Relaxed structures: I4/mmm Ba2SnO4(001) on Pa-3 MgSe2(100)

5 cells of Ba2SnO4(001) on 2 of MgSe2(100), with [120] along [011]; the film is strained by −1.7% and −1.7% in the plane and +1.5% along its normal. The learned potential PET-MAD placed the film on the substrate, for up to three pairs of terminations. DFT then relaxed up to 6 Å on each side of the interface, with the rest of the substrate held and the rest of the film rigid, and the same atoms of each slab alone.

The interface (30 Ba, 24 Mg, 60 O, 48 Se and 15 Sn atoms), relaxed in r2SCAN+rVV10:
177
Lattice="6.4411 6.4411 0 -6.4411 6.4411 0 0 0 51.84" pbc="T T F"
Se -0.71 0.814 6.809
Se -2.513 4.031 6.805
Se 3.928 4.031 6.805
Se -0.71 7.255 6.809
Mg -0.119 3.251 7.736
Mg -3.104 6.468 7.735
Mg 3.337 6.468 7.735
Mg -0.119 9.692 7.736
Se 2.534 2.607 8.126
Se -5.755 5.831 8.129
Se 0.686 5.831 8.129
Se 2.534 9.049 8.126
Se -0.709 2.509 10.16
Se -2.512 5.727 10.161
Se 3.929 5.727 10.161
Se -0.709 8.95 10.16
Mg 3.185 3.2 10.752
Mg -6.407 6.424 10.755
Mg 0.034 6.424 10.755
Mg 3.185 9.642 10.752
Se 0.686 3.907 11.48
Se -3.907 7.127 11.48
Se 2.534 7.127 11.48
Se 0.686 10.348 11.48
Se -0.686 0.686 13.329
Se -2.534 3.907 13.329
Se 3.907 3.907 13.329
Se -0.686 7.127 13.329
Mg 0 3.22 14.015
Mg -3.22 6.441 14.015
Mg 3.22 6.441 14.015
Mg 0 9.662 14.015
Se 2.534 2.534 14.701
Se -5.755 5.755 14.701
Se 0.686 5.755 14.701
Se 2.534 8.976 14.701
Se -0.686 2.534 16.549
Se -2.534 5.755 16.549
Se 3.907 5.755 16.549
Se -0.686 8.976 16.549
Mg 0 0 17.235
Mg -3.22 3.22 17.235
Mg 3.22 3.22 17.235
Mg 0 6.441 17.235
Se 0.686 3.907 17.921
Se -3.907 7.127 17.921
Se 2.534 7.127 17.921
Se 0.686 10.348 17.921
Se -0.675 0.716 19.752
Se -2.533 3.932 19.765
Se 3.918 3.922 19.768
Se -0.687 7.144 19.782
Mg -0.032 3.23 20.507
Mg -3.189 6.437 20.53
Mg 3.272 6.452 20.486
Mg -0.031 9.656 20.524
Se 2.52 2.549 21.116
Se -5.752 5.764 21.114
Se 0.725 5.763 21.104
Se 2.528 8.977 21.103
Se -0.647 2.698 23.141
Se 3.905 5.856 23.121
Se -2.491 5.869 23.175
Se -0.697 9.036 23.183
Mg 0.084 0.143 23.525
Mg -3.291 3.298 23.54
Mg 3.089 3.315 23.547
Mg 0.188 6.47 23.57
Se 0.74 10.556 24.323
Se -3.958 7.284 24.437
Se 2.582 7.332 24.48
Se 0.727 4.068 24.647
O 0.217 1.256 27.4
O 1.52 5.155 27.378
O -2.316 6.441 27.446
O 2.803 9.066 27.395
O -1.113 10.298 27.437
Ba -1.078 3.874 27.508
Ba -4.922 5.177 27.51
Ba 4.087 6.431 27.482
Ba 0.204 7.779 27.499
Ba -3.64 9 27.523
O 2.15 7.091 29.436
Sn 0.218 1.289 29.471
O -1.714 1.932 29.467
O 0.861 3.225 29.458
O -3.006 4.515 29.506
O 3.432 4.52 29.494
Sn 1.509 5.158 29.47
O -0.411 5.801 29.488
Sn -2.346 6.444 29.493
O -4.282 7.102 29.485
O -1.708 8.378 29.511
Sn 2.797 9.024 29.468
O 0.862 9.66 29.471
Sn -1.073 10.314 29.488
O -0.412 12.238 29.494
Ba -1.064 3.866 31.466
Ba -4.932 5.158 31.466
Ba 4.083 6.45 31.462
Ba 0.228 7.735 31.466
Ba -3.647 9.025 31.469
O 0.22 1.305 31.562
O 1.51 5.162 31.563
O -2.351 6.441 31.577
O 2.793 9.003 31.559
O -1.065 10.318 31.574
O -1.066 3.869 34.113
O -4.93 5.158 34.113
O 4.087 6.446 34.113
O 0.223 7.734 34.113
O -3.642 9.022 34.113
Ba 0.223 1.295 34.221
Ba 1.511 5.159 34.221
Ba -2.354 6.447 34.221
Ba 2.799 9.024 34.221
Ba -1.066 10.312 34.221
O -1.708 1.937 36.206
O 0.866 3.225 36.206
Sn -1.066 3.87 36.206
O -2.998 4.513 36.206
O 3.445 4.513 36.206
Sn -4.93 5.158 36.206
O -0.42 5.802 36.206
Sn 4.087 6.446 36.206
O -4.284 7.09 36.206
O 2.155 7.09 36.206
Sn 0.223 7.735 36.206
O -1.71 8.378 36.206
Sn -3.642 9.023 36.206
O 0.869 9.666 36.206
O -0.422 12.243 36.206
Ba 0.223 1.295 38.19
Ba 1.511 5.16 38.19
Ba -2.354 6.448 38.19
Ba 2.799 9.024 38.19
Ba -1.066 10.313 38.19
O -1.065 3.87 38.3
O -4.93 5.158 38.3
O 4.087 6.446 38.3
O 0.223 7.734 38.3
O -3.642 9.023 38.3
O 0.223 1.298 40.837
O 1.511 5.163 40.837
O -2.354 6.451 40.837
O 2.799 9.027 40.837
O -1.066 10.316 40.837
Ba -1.069 3.872 40.947
Ba -4.934 5.16 40.947
Ba 4.084 6.449 40.947
Ba 0.219 7.737 40.947
Ba -3.646 9.025 40.947
Sn 0.221 1.296 42.927
O -1.711 1.939 42.926
O 0.866 3.228 42.926
O -2.998 4.517 42.926
O 3.442 4.515 42.926
Sn 1.51 5.161 42.927
O -0.423 5.803 42.926
Sn -2.355 6.449 42.927
O -4.288 7.091 42.926
O 2.155 7.093 42.926
O -1.71 8.381 42.926
Sn 2.798 9.026 42.927
O 0.865 9.668 42.926
Sn -1.067 10.314 42.927
O -0.422 12.246 42.926
Ba -1.066 3.874 44.909
Ba -4.931 5.162 44.909
Ba 4.087 6.451 44.909
Ba 0.222 7.739 44.909
Ba -3.643 9.027 44.909
O 0.222 1.296 44.985
O 1.511 5.161 44.985
O -2.354 6.449 44.985
O 2.799 9.025 44.985
O -1.066 10.314 44.985

The strained slab of I4/mmm Ba2SnO4(001) alone (30 Ba, 60 O and 15 Sn atoms), relaxed in r2SCAN+rVV10:
105
Lattice="6.4411 6.4411 0 -6.4411 6.4411 0 0 0 30.72" pbc="T T F"
O 0.238 1.311 6.574
O 1.525 5.175 6.574
O -2.341 6.463 6.575
O 2.813 9.042 6.574
O -1.051 10.33 6.575
Ba -1.054 3.891 6.666
Ba -4.918 5.179 6.665
Ba 4.1 6.466 6.666
Ba 0.235 7.756 6.666
Ba -3.631 9.044 6.665
Sn 0.236 1.312 8.633
O -1.697 1.956 8.635
O 0.88 3.245 8.637
O -2.984 4.533 8.638
O 3.456 4.533 8.636
Sn 1.524 5.177 8.633
O -0.408 5.821 8.635
Sn -2.341 6.465 8.634
O -4.273 7.109 8.638
O 2.168 7.109 8.635
O -1.697 8.398 8.635
Sn 2.812 9.042 8.633
O 0.879 9.686 8.637
Sn -1.053 10.33 8.633
O -0.408 12.262 8.637
Ba -1.053 3.889 10.621
Ba -4.918 5.177 10.621
Ba 4.099 6.465 10.621
Ba 0.235 7.753 10.621
Ba -3.629 9.042 10.621
O 0.235 1.313 10.724
O 1.524 5.178 10.723
O -2.34 6.466 10.724
O 2.813 9.041 10.723
O -1.053 10.329 10.723
O -1.052 3.886 13.267
O -4.917 5.174 13.267
O 4.101 6.463 13.267
O 0.236 7.751 13.267
O -3.628 9.039 13.267
Ba 0.236 1.311 13.375
Ba 1.525 5.176 13.375
Ba -2.34 6.464 13.375
Ba 2.813 9.041 13.375
Ba -1.052 10.329 13.375
O -1.694 1.954 15.36
O 0.88 3.242 15.361
Sn -1.052 3.887 15.36
O -2.985 4.53 15.361
O 3.459 4.53 15.36
Sn -4.917 5.175 15.36
O -0.406 5.818 15.36
Sn 4.101 6.463 15.36
O -4.27 7.107 15.36
O 2.168 7.107 15.361
Sn 0.236 7.751 15.36
O -1.696 8.395 15.361
Sn -3.629 9.04 15.36
O 0.883 9.683 15.36
O -0.408 12.259 15.361
Ba 0.236 1.312 17.345
Ba 1.525 5.176 17.345
Ba -2.34 6.465 17.345
Ba 2.813 9.041 17.345
Ba -1.052 10.329 17.345
O -1.052 3.886 17.454
O -4.916 5.175 17.454
O 4.101 6.463 17.454
O 0.237 7.751 17.454
O -3.628 9.039 17.454
O 0.236 1.315 19.991
O 1.524 5.18 19.991
O -2.34 6.468 19.991
O 2.813 9.044 19.991
O -1.052 10.332 19.991
Ba -1.056 3.889 20.101
Ba -4.92 5.177 20.101
Ba 4.097 6.465 20.101
Ba 0.233 7.754 20.101
Ba -3.632 9.042 20.101
Sn 0.235 1.313 22.082
O -1.698 1.955 22.081
O 0.88 3.245 22.08
O -2.985 4.533 22.08
O 3.455 4.532 22.081
Sn 1.523 5.178 22.082
O -0.409 5.82 22.081
Sn -2.341 6.466 22.082
O -4.274 7.108 22.081
O 2.168 7.11 22.08
O -1.696 8.398 22.08
Sn 2.812 9.043 22.082
O 0.879 9.685 22.081
Sn -1.053 10.331 22.082
O -0.408 12.263 22.08
O 0.236 1.313 24.139
Ba -1.053 3.891 24.064
Ba -4.917 5.179 24.064
O 1.524 5.178 24.139
O -2.34 6.466 24.139
Ba 4.1 6.468 24.064
Ba 0.236 7.756 24.064
Ba -3.629 9.044 24.064
O 2.812 9.042 24.139
O -1.052 10.33 24.139
